Relaxed surfaces of BO5Mg2CNH2 (Ama2)

Miller indices refer to the conventional cell with roughly a = 8.5 Å, b = 15.1 Å, c = 4.9 Å. A slab's termination, or an adsorbate's site, needn't be the most stable one. Unless it was free, the lattice is the bulk crystal's, which may come from another functional.

A (110) slab (6 B, 6 C, 12 H, 12 Mg, 6 N and 30 O atoms), relaxed in r2SCAN:
72
Lattice="4.9322 0 0 0 17.3376 0 0 0 25.3163" pbc="T T F"
O 0.205 14.885 7.386
H 2.666 14.918 7.617
O 2.976 5.96 8.447
C 4.552 15.182 8.409
N 3.128 14.798 8.518
Mg 2.591 4.11 8.575
H 0.479 6.119 8.603
O 0.772 3.672 8.716
C 2.325 7.024 8.737
N 0.981 6.977 8.776
H 0.43 7.803 8.95
O 2.929 8.112 8.986
Mg 2.607 12.8 9.029
O 0.806 12.312 9.075
H 2.632 15.412 9.164
B 0.076 2.678 9.305
O 3.618 2.658 9.256
O 0.077 15.764 9.446
B 0.106 11.262 9.525
O 3.64 11.272 9.504
O 0.689 1.654 10.026
Mg 2.588 9.701 10.024
O 0.687 10.124 10.095
Mg 0.052 17.275 10.642
Mg 2.506 1.901 10.667
O 3.18 0.184 11.325
O 3.1 9.41 11.924
Mg 0.043 9.944 11.923
O 2.598 3.283 12.005
H 0.1 3.478 12.169
O 1.103 16.85 12.226
B 2.471 16.886 12.325
O 0.199 11.742 12.602
H 2.629 11.992 12.589
N 0.63 4.178 12.658
C 1.978 4.178 12.658
N 3.157 12.847 12.658
C 4.518 12.847 12.658
H 2.629 13.703 12.728
O 0.199 13.953 12.714
B 2.471 8.809 12.991
H 0.1 4.879 13.147
O 1.103 8.844 13.091
O 2.598 5.074 13.311
Mg 0.043 15.751 13.393
O 3.1 16.285 13.392
O 3.18 8.173 13.992
Mg 2.506 6.456 14.65
Mg 0.052 8.42 14.675
O 0.687 15.571 15.221
O 0.689 6.703 15.29
Mg 2.588 15.994 15.292
B 0.106 14.433 15.791
O 3.64 14.423 15.812
O 0.077 9.931 15.87
B 0.076 5.679 16.011
O 3.618 5.699 16.061
H 2.632 10.283 16.152
O 0.806 13.383 16.242
O 2.929 0.245 16.33
Mg 2.607 12.895 16.287
H 0.43 0.554 16.366
N 0.981 1.38 16.54
C 2.325 1.333 16.579
O 0.772 4.685 16.601
H 0.479 2.238 16.714
Mg 2.591 4.247 16.742
N 3.128 10.896 16.798
O 2.976 2.397 16.87
C 4.552 10.513 16.907
H 2.666 10.777 17.7
O 0.205 10.81 17.93

A (120) slab (4 B, 4 C, 8 H, 8 Mg, 4 N and 20 O atoms), relaxed in r2SCAN with the first 18 atoms held:
48
Lattice="4.9322 0 0 2.4661 11.379 0 0 0 25.642" pbc="T T F"
N 3.247 8.196 10.881
C 4.595 8.196 10.881
Mg 5.011 3.445 11.138
O 0.691 1.585 11.233
H 2.715 8.82 11.464
O 5.216 9.008 11.636
O 3.58 0.643 11.988
B 4.952 0.667 12.014
Mg 5.011 10.559 12.743
O 5.216 4.359 12.809
O 3.157 11.161 12.833
H 2.715 4.508 13.016
N 3.247 5.012 13.706
C 4.595 5.012 13.706
H 2.715 5.517 14.395
O 5.216 5.666 14.602
O 5.623 10.243 14.578
Mg 2.545 10.845 14.668
O 5.075 9.722 8.36
H 2.575 10.001 8.483
C 4.487 10.757 8.682
H 0.161 0.269 8.787
N 3.117 10.771 8.848
O 2.62 0.51 8.956
Mg 4.977 5.822 9.141
O 3.158 5.366 9.165
O 1.105 4.374 9.807
B 2.495 4.41 9.832
O 5.246 7.359 10.192
H 2.726 7.589 10.267
Mg 2.54 1.543 10.526
O 3.126 3.422 10.612
B 4.948 9.336 15.336
O 3.576 9.352 15.365
O 5.566 8.365 16.125
O 0.328 0.653 16.183
H 2.765 0.942 16.325
Mg 4.971 6.488 16.274
Mg 2.489 8.206 16.342
C 4.656 1.454 16.95
O 3.137 6.541 16.941
N 3.31 1.474 16.985
H 2.817 2.177 17.513
B 2.48 5.494 17.604
O 6.025 5.543 17.611
O 5.306 2.237 17.736
Mg 4.973 4.048 18.148
O 3.145 4.489 18.199
